Relaxed structures: LaSi2 on InAlP2(110)

The contact is strained to fit the semiconductor's face, in one or more orientations, and the learned potential PET-MAD chose the terminations. DFT then relaxed each cell, with the semiconductor's middle held.

A periodic cell with two interfaces (Al30In35La37P67Si60), relaxed in r2SCAN:
229
Lattice="-8.0236 5.692 0 -4.0118 -11.384 0 -2.1719 1.8474 46.7731" pbc="T T T"
In -6.018 -8.538 0
P -8.024 -6.986 0
P -4.012 -6.986 0
In -10.03 -2.846 0
In -6.018 -2.846 0
In -2.006 -2.846 0
P -8.024 -1.294 0
P -4.012 -1.294 0
In -6.018 2.846 0
P -8.024 4.398 0
Al -8.024 -5.692 2.006
Al -4.012 -5.692 2.006
P -10.03 -4.398 2.006
P -6.018 -4.398 2.006
P -2.006 -4.398 2.006
Al -8.024 0 2.006
Al -4.012 0 2.006
P -6.018 1.294 2.006
P -2.006 1.294 2.006
Al -8.024 5.692 2.006
In -6.018 -8.538 4.012
P -8.024 -6.986 4.012
P -4.012 -6.986 4.012
In -10.03 -2.846 4.012
In -6.018 -2.846 4.012
In -2.006 -2.846 4.012
P -8.024 -1.294 4.012
P -4.012 -1.294 4.012
In -6.018 2.846 4.012
P -8.024 4.398 4.012
Al -8.024 -5.692 6.018
Al -4.012 -5.692 6.018
P -10.03 -4.398 6.018
P -6.018 -4.398 6.018
P -2.006 -4.398 6.018
Al -8.024 0 6.018
Al -4.012 0 6.018
P -6.018 1.294 6.018
P -2.006 1.294 6.018
Al -8.024 5.692 6.018
P -4.04 -1.348 7.945
P -8.003 4.317 7.931
P -4.035 -7.018 8.007
In -6.079 -2.861 8.001
In -2.017 -2.874 8.042
In -5.938 2.851 8.031
In -6.058 -8.569 8.1
P -8.008 -6.912 8.108
In -10.045 -2.865 8.077
P -8.047 -1.266 8.065
Al -4.092 -0.027 9.897
Al -8.126 5.529 9.904
Al -3.98 -5.685 9.973
P -6.007 -4.356 10.084
Al -7.945 0.091 10.07
P -2.079 1.208 10.097
P -10.021 1.329 10.085
P -5.969 1.424 10.098
Al -8.087 -5.673 10.21
P -10.148 -4.363 10.163
In -5.353 -2.133 11.41
P -3.839 -6.862 12.038
P -8.21 4.422 12.03
P -7.628 -1.042 12.133
In -2.449 -2.912 12.179
In -9.455 -2.797 12.271
La -4.496 -9.639 12.404
P -8.067 -6.728 12.391
In -6.065 2.804 12.39
In -5.879 -5.357 12.938
P -3.942 -0.131 13.975
La -7.391 -8.663 14.723
La -9.018 -5.004 14.797
La -10.971 -1.147 14.807
La -6.878 0.599 14.762
La -9.155 4.479 14.826
La -4.878 -2.896 14.881
Si -12.16 -3.997 15.722
Si -6.01 -5.926 15.884
Si -8.002 -2.151 15.889
Si -9.989 1.62 15.916
Si -6.127 3.613 15.896
Si -4.011 -0.159 16.186
Si -5.063 -7.83 17.055
Si -11.105 -5.861 17.058
Si -7.011 -4.025 17.086
Si -2.959 -2.177 17.149
Si -8.962 -0.236 17.099
Si -5.117 1.782 17.131
La -8.05 -6.83 18.247
La -4.029 -4.984 18.231
La -10.062 -3.065 18.209
La -6.046 -1.171 18.286
La -2.006 0.756 18.282
La -8.041 2.631 18.261
Si -5.044 -7.803 19.435
Si -11.051 -5.906 19.437
Si -7.043 -4.011 19.448
Si -3.026 -2.102 19.485
Si -9.047 -0.222 19.462
Si -5.022 1.678 19.475
Si -7.043 -8.733 20.52
Si -9.072 -4.934 20.502
Si -5.025 -3.087 20.515
Si -11.052 -1.183 20.499
Si -7.047 0.735 20.531
Si -9.03 4.542 20.526
La -6.041 -5.905 21.712
La -12.067 -4.005 21.721
La -8.038 -2.117 21.718
La -4.036 -0.216 21.727
La -10.054 1.675 21.719
La -6.045 3.585 21.712
Si -7.046 -8.749 22.846
Si -9.057 -4.957 22.834
Si -5.054 -3.062 22.844
Si -11.053 -1.163 22.831
Si -9.044 4.524 22.85
Si -7.043 0.734 22.854
Si -8.054 -6.85 23.983
Si -4.042 -4.955 23.977
Si -10.052 -3.058 23.973
Si -6.047 -1.161 23.983
Si -2.03 0.733 23.986
Si -8.042 2.628 23.985
La -5.026 -7.807 25.105
La -11.058 -5.907 25.116
La -7.045 -4.009 25.112
La -3.042 -2.109 25.103
La -9.065 -0.209 25.118
La -5.04 1.683 25.111
Si -8.062 -6.856 26.31
Si -4.04 -4.949 26.303
Si -10.049 -3.088 26.298
Si -6.065 -1.137 26.311
Si -2.019 0.739 26.312
Si -8.041 2.618 26.317
Si -4.025 -0.211 27.347
Si -6.039 -5.918 27.361
Si -12.057 -4.006 27.375
Si -8.068 -2.11 27.368
Si -10.069 1.698 27.385
Si -6.049 3.571 27.394
La -7.063 -8.735 28.546
La -5.073 -3.048 28.521
La -11.031 -1.168 28.534
La -9.052 -4.978 28.578
La -7.079 0.743 28.602
La -9.019 4.509 28.553
Si -6.076 -5.819 29.711
Si -11.96 -4.125 29.724
Si -8.089 -2.134 29.73
Si -4.125 -0.099 29.688
Si -10.048 1.597 29.748
Si -6.073 3.581 29.783
Si -4.98 -7.802 30.635
Si -3.079 -2.057 30.63
Si -7.052 -3.955 30.92
Si -9.098 -0.302 30.946
Si -11.058 -5.987 31.038
Si -5.023 1.747 30.978
La -7.876 -6.819 31.958
La -6.024 -1.119 32.018
La -1.991 0.672 32.039
La -4.083 -4.914 32.108
La -10.119 -3.111 32.125
La -8.263 2.474 32.157
P -5.082 -7.939 32.832
P -3.19 -2.169 32.826
In -8.292 -1.269 34.464
P -6.314 0.544 34.536
In -8.165 4.751 34.534
P -10.142 -4.971 34.624
P -6.108 -4.97 34.639
P -10.156 0.563 34.579
P -2.096 0.737 34.908
In -12.198 -0.897 35.022
In -4.105 -0.713 34.954
In -8.13 -6.25 35.358
Al -10.171 1.813 36.618
Al -6.278 1.775 36.615
P -8.199 3.167 36.615
Al -10.132 -3.846 36.745
Al -6.181 -3.779 36.721
P -8.18 -2.506 36.738
P -4.151 -2.542 36.703
P -4.222 3.101 36.763
Al -6.156 -9.486 36.871
P -12.15 -2.562 36.851
P -10.22 -5.148 38.75
P -6.182 -5.123 38.728
In -8.183 -0.979 38.742
In -4.187 -1.006 38.743
P -10.169 0.607 38.716
P -6.177 0.576 38.71
In -8.192 4.639 38.691
In -8.207 -6.672 38.795
In -12.162 -0.937 38.805
P -2.165 0.528 38.8
Al -6.184 -9.537 40.755
Al -10.196 -3.845 40.755
Al -6.184 -3.845 40.755
P -12.201 -2.551 40.755
P -8.19 -2.551 40.755
P -4.178 -2.551 40.755
Al -10.196 1.847 40.755
Al -6.184 1.847 40.755
P -8.19 3.141 40.755
P -4.178 3.141 40.755
In -8.19 -6.691 42.761
P -10.196 -5.139 42.761
P -6.184 -5.139 42.761
In -12.201 -0.999 42.761
In -8.19 -0.999 42.761
In -4.178 -0.999 42.761
P -10.196 0.553 42.761
P -6.184 0.553 42.761
In -8.19 4.693 42.761
P -10.196 6.245 42.761
Al -6.184 -9.537 44.767
Al -10.196 -3.845 44.767
Al -6.184 -3.845 44.767
P -12.201 -2.551 44.767
P -8.19 -2.551 44.767
P -4.178 -2.551 44.767
Al -10.196 1.847 44.767
Al -6.184 1.847 44.767
P -8.19 3.141 44.767
P -4.178 3.141 44.767
